Relaxed surfaces of Zr3RuO (Cmcm)

Miller indices refer to the conventional cell with roughly a = 3.3 Å, b = 11.4 Å, c = 9.0 Å. A slab's termination, or an adsorbate's site, needn't be the most stable one. Unless it was free, the lattice is the bulk crystal's, which may come from another functional.

A (010) slab (8 O, 8 Ru and 24 Zr atoms), relaxed in r2SCAN:
40
Lattice="6.5914 0 0 0 8.9148 0 0 0 26.4309" pbc="T T F"
O 0 4.612 7.853
O 0 8.761 7.853
Zr 0 6.686 8.218
Zr 3.296 6.686 8.64
Zr 1.591 0.546 9.007
Zr 5 0.546 9.007
Zr 1.591 3.911 9.007
Zr 5 3.911 9.007
Ru 1.517 6.686 10.318
Ru 5.074 6.686 10.318
Ru 0 2.229 10.355
Ru 3.296 2.229 10.398
Zr 3.296 4.973 11.616
Zr 3.296 8.4 11.616
Zr 0 4.92 11.745
Zr 0 8.453 11.745
Zr 1.654 2.229 12.575
Zr 4.937 2.229 12.575
O 1.729 0 13.215
O 4.863 0 13.215
O 1.729 4.457 13.215
O 4.863 4.457 13.215
Zr 1.654 6.686 13.856
Zr 4.937 6.686 13.856
Zr 0 0.462 14.686
Zr 0 3.995 14.686
Zr 3.296 0.515 14.815
Zr 3.296 3.942 14.815
Ru 3.296 6.686 16.033
Ru 1.517 2.229 16.113
Ru 5.074 2.229 16.113
Ru 0 6.686 16.076
Zr 1.591 5.004 17.424
Zr 5 5.004 17.424
Zr 1.591 8.368 17.424
Zr 5 8.368 17.424
Zr 3.296 2.229 17.791
Zr 0 2.229 18.213
O 0 0.154 18.578
O 0 4.303 18.578

A (010) slab with H added as an adsorbate (1 H, 8 O, 8 Ru and 24 Zr atoms), relaxed in r2SCAN with the first 22 atoms held:
41
Lattice="6.5914 0 0 0 8.9148 0 0 0 26.4309" pbc="T T F"
O 0 4.612 6.603
O 0 8.761 6.603
Zr 0 6.686 6.968
Zr 3.296 6.686 7.39
Zr 1.591 0.546 7.757
Zr 5 0.546 7.757
Zr 1.591 3.911 7.757
Zr 5 3.911 7.757
Ru 0 2.229 9.105
Ru 3.296 2.229 9.148
Ru 1.517 6.686 9.068
Ru 5.074 6.686 9.068
Zr 3.296 4.973 10.366
Zr 3.296 8.4 10.366
Zr 0 4.92 10.495
Zr 0 8.453 10.495
Zr 1.654 2.229 11.325
Zr 4.937 2.229 11.325
O 1.729 0 11.965
O 4.863 0 11.965
O 1.729 4.457 11.965
O 4.863 4.457 11.965
Zr 1.651 6.671 12.612
Zr 4.94 6.671 12.612
Zr 0 0.468 13.441
Zr 0 3.99 13.467
Zr 3.296 0.508 13.564
Zr 3.296 3.942 13.584
Ru 0 6.936 14.81
Ru 3.296 6.929 14.778
Ru 1.517 2.167 14.864
Ru 5.074 2.167 14.864
Zr 1.626 5.141 16.121
Zr 4.965 5.141 16.121
Zr 1.577 8.521 16.237
Zr 5.015 8.521 16.237
Zr 3.296 2.527 16.521
Zr 0 2.375 16.954
O 0 4.445 17.252
O 0 0.321 17.416
H 3.296 4.486 17.353

A (010) slab with H added as an adsorbate (1 H, 8 O, 8 Ru and 24 Zr atoms), relaxed in r2SCAN with the first 22 atoms held:
41
Lattice="6.5914 0 0 0 8.9148 0 0 0 26.4309" pbc="T T F"
O 0 4.612 6.603
O 0 8.761 6.603
Zr 0 6.686 6.968
Zr 3.296 6.686 7.39
Zr 1.591 0.546 7.757
Zr 5 0.546 7.757
Zr 1.591 3.911 7.757
Zr 5 3.911 7.757
Ru 0 2.229 9.105
Ru 3.296 2.229 9.148
Ru 1.517 6.686 9.068
Ru 5.074 6.686 9.068
Zr 3.296 4.973 10.366
Zr 3.296 8.4 10.366
Zr 0 4.92 10.495
Zr 0 8.453 10.495
Zr 1.654 2.229 11.325
Zr 4.937 2.229 11.325
O 1.729 0 11.965
O 4.863 0 11.965
O 1.729 4.457 11.965
O 4.863 4.457 11.965
Zr 1.658 6.686 12.609
Zr 4.934 6.686 12.609
Zr 0 0.453 13.438
Zr 0 4.005 13.438
Zr 3.296 0.53 13.559
Zr 3.296 3.928 13.559
Ru 0 6.686 14.827
Ru 3.296 6.686 14.814
Ru 1.498 2.229 14.871
Ru 5.093 2.229 14.871
Zr 1.589 4.99 16.175
Zr 5.002 4.99 16.175
Zr 1.589 8.383 16.175
Zr 5.002 8.383 16.175
Zr 3.296 2.229 16.518
H 3.296 6.686 16.636
Zr 0 2.229 16.988
O 0 0.153 17.331
O 0 4.305 17.331

A (010) slab (8 O, 8 Ru and 24 Zr atoms), relaxed in r2SCAN with the first 22 atoms held:
40
Lattice="6.5914 0 0 0 8.9148 0 0 0 26.4309" pbc="T T F"
O 0 4.612 6.603
O 0 8.761 6.603
Zr 0 6.686 6.968
Zr 3.296 6.686 7.39
Zr 1.591 0.546 7.757
Zr 5 0.546 7.757
Zr 1.591 3.911 7.757
Zr 5 3.911 7.757
Ru 0 2.229 9.105
Ru 3.296 2.229 9.148
Ru 1.517 6.686 9.068
Ru 5.074 6.686 9.068
Zr 3.296 4.973 10.366
Zr 3.296 8.4 10.366
Zr 0 4.92 10.495
Zr 0 8.453 10.495
Zr 1.654 2.229 11.325
Zr 4.937 2.229 11.325
O 1.729 0 11.965
O 4.863 0 11.965
O 1.729 4.457 11.965
O 4.863 4.457 11.965
Zr 1.653 6.676 12.612
Zr 4.939 6.676 12.612
Zr 0 0.459 13.441
Zr 0 3.992 13.454
Zr 3.296 0.515 13.566
Zr 3.296 3.944 13.579
Ru 0 6.881 14.826
Ru 3.296 6.898 14.783
Ru 1.515 2.183 14.868
Ru 5.077 2.183 14.868
Zr 1.609 5.14 16.123
Zr 4.982 5.14 16.123
Zr 1.579 8.509 16.227
Zr 5.012 8.509 16.227
Zr 3.296 2.474 16.522
Zr 0 2.369 16.959
O 0 4.455 17.251
O 0 0.311 17.404

A (010) slab (6 O, 6 Ru and 18 Zr atoms), relaxed in r2SCAN:
30
Lattice="3.2957 0 0 0 8.9148 0 0 0 32.1464" pbc="T T F"
O 0 5.035 7.737
Zr 0 7.001 8.483
Zr 1.648 4.232 8.761
Zr 1.648 0.773 9.308
Ru 0 2.478 10.319
Ru 1.648 6.507 10.377
Zr 0 8.339 11.641
Zr 0 4.739 11.658
Zr 1.648 2.006 12.565
O 1.648 4.293 13.229
O 1.648 8.723 13.279
Zr 1.648 6.531 13.84
Zr 0 0.38 14.763
Zr 0 3.745 14.761
Ru 0 6.514 15.998
Ru 1.648 2.057 16.149
Zr 1.648 4.837 17.384
Zr 1.648 8.202 17.386
Zr 0 2.074 18.307
O 0 4.265 18.868
O 0 8.751 18.917
Zr 0 6.464 19.582
Zr 1.648 0.282 20.488
Zr 1.648 3.881 20.506
Ru 0 2.049 21.77
Ru 1.648 6.935 21.827
Zr 0 5.23 22.838
Zr 0 8.689 23.386
Zr 1.648 2.544 23.664
O 1.648 0.577 24.41

A (010) slab (6 O, 6 Ru and 18 Zr atoms), relaxed in r2SCAN with the first 14 atoms held:
30
Lattice="3.2957 0 0 0 8.9148 0 0 0 31.4917" pbc="T T F"
Zr 1.648 2.229 12.561
O 1.648 0 13.215
O 1.648 4.457 13.215
Zr 1.648 6.686 13.87
Zr 0 0.531 14.765
Zr 0 3.926 14.765
Ru 0 6.686 16.032
Ru 1.648 2.229 16.115
Zr 1.648 4.989 17.382
Zr 1.648 8.384 17.382
Zr 0 2.229 18.276
O 0 0 18.931
O 0 4.457 18.931
Zr 0 6.686 19.586
O 0 4.675 7.836
O 0 8.698 7.836
Zr 0 6.686 8.354
Zr 1.648 0.572 8.901
Zr 1.648 3.886 8.901
Ru 1.648 6.686 10.316
Ru 0 2.229 10.428
Zr 0 4.943 11.655
Zr 0 8.429 11.655
Zr 1.648 0.465 20.46
Zr 1.648 3.992 20.46
Ru 0 2.229 21.765
Ru 1.648 6.686 21.907
Zr 0 4.993 23.056
Zr 0 8.379 23.056
Zr 1.648 2.229 23.7

A (001) slab (8 O, 8 Ru and 24 Zr atoms), relaxed in r2SCAN:
40
Lattice="5.9483 0 0 -1.826 6.3334 0 0 0 32.8295" pbc="T T F"
O 0.592 0.179 7.722
Zr 1.286 2.043 8.242
Zr 0.328 5.276 8.246
Zr 3.656 6.191 9.582
Zr 4.592 3.048 9.697
Ru 2.939 0.853 9.886
Ru 2.023 4.006 9.914
Zr 1.119 2.029 11.487
Zr 0.204 5.209 11.488
O 0.091 0.028 11.922
O -0.807 3.196 11.95
Zr 4.121 1.182 12.436
Zr 3.199 4.36 12.438
Ru 2.302 2.378 14.071
Ru 1.387 5.548 14.067
Zr -0.235 3.362 14.239
Zr 0.675 0.195 14.251
Zr 3.993 1.153 15.838
Zr 3.081 4.317 15.839
O 0 0 16.417
O -0.913 3.167 16.413
Zr 1.042 2.013 16.991
Zr 0.128 5.183 16.99
Zr 4.36 2.972 18.579
Zr 3.445 6.138 18.591
Ru 2.734 0.789 18.758
Ru 1.822 3.953 18.762
Zr 0.914 1.984 20.393
Zr 0.01 5.14 20.391
O 4.945 3.139 20.908
O 4.016 6.304 20.879
Zr 3.916 1.137 21.343
Zr 3.005 4.291 21.342
Ru 2.096 2.314 22.944
Ru 1.186 5.494 22.916
Zr 0.443 0.119 23.133
Zr -0.447 3.309 23.247
Zr 3.749 1.123 24.588
Zr 2.881 4.224 24.584
O 4.443 2.987 25.108

A (130) slab (10 O, 10 Ru and 30 Zr atoms), relaxed in r2SCAN:
50
Lattice="7.5568 0 0 0 8.9148 0 0 0 26.1629" pbc="T T F"
Ru 2.298 6.686 7.704
Zr 4.89 6.686 7.741
Zr 0.13 4.981 7.945
Zr 0.13 8.391 7.945
O 5.454 4.532 8.024
O 5.454 8.84 8.024
Zr 3.164 0.56 8.39
Zr 3.164 3.898 8.39
Zr 5.848 2.229 8.535
Ru 1.088 2.229 8.768
Ru 0.056 6.686 9.944
Zr 2.777 6.686 10.153
Zr 5.502 4.975 10.36
Zr 5.502 8.397 10.36
O 3.259 0.013 10.57
O 3.259 4.445 10.57
Zr 1 0.544 10.847
Zr 1 3.914 10.847
Zr 3.798 2.229 11.015
Ru 6.482 2.229 11.164
Ru 5.458 6.686 12.453
Zr 0.581 6.686 12.633
Zr 3.35 4.987 12.848
Zr 3.35 8.385 12.848
O 1.089 0 13.081
O 1.089 4.457 13.081
Zr 6.384 0.53 13.314
Zr 6.384 3.928 13.314
Zr 1.597 2.229 13.53
Ru 4.276 2.229 13.71
Ru 3.252 6.686 14.999
Zr 5.937 6.686 15.148
Zr 1.177 5.001 15.316
Zr 1.177 8.371 15.316
O 6.475 4.47 15.593
O 6.475 8.902 15.593
Zr 4.232 0.518 15.803
Zr 4.232 3.94 15.803
Zr 6.958 2.229 16.01
Ru 2.121 2.229 16.219
Ru 1.089 6.686 17.395
Zr 3.886 6.686 17.628
Zr 6.571 5.017 17.773
Zr 6.571 8.355 17.773
O 4.28 0.075 18.139
O 4.28 4.382 18.139
Zr 2.048 0.524 18.217
Zr 2.048 3.933 18.217
Zr 4.844 2.229 18.422
Ru 7.437 2.229 18.459

A (011) slab (6 O, 6 Ru and 18 Zr atoms), relaxed in r2SCAN with the first 12 atoms held:
30
Lattice="3.2957 0 0 0 14.4962 0 0 0 25.5278" pbc="T T F"
Zr 0 4.386 10.998
Zr 1.648 7.168 11.015
Zr 0 9.885 11.787
Zr 1.648 12.666 11.803
Zr 1.648 1.983 12.624
Ru 0 14.371 13.133
O 0 3.531 13.158
Ru 0 7.188 13.184
O 1.648 10.78 13.158
Zr 1.648 5.08 13.692
Zr 1.648 8.893 14.513
Zr 0 11.675 14.53
Zr 0 2.949 7.816
Zr 1.648 5.509 8.383
Zr 0 8.258 8.405
Zr 0 11.919 9.166
Ru 1.648 9.883 9.647
O 1.648 13.451 9.647
Ru 1.648 2.609 9.733
O 0 6.364 9.685
Zr 0 0.463 10.17
Zr 1.648 14.445 15.227
Zr 0 2.666 15.375
Zr 0 6.549 16.094
Ru 1.648 4.502 16.359
O 0 0.717 16.547
O 1.648 8.094 16.689
Ru 1.648 11.777 16.705
Zr 0 9.659 17.132
Zr 0 13.5 17.784
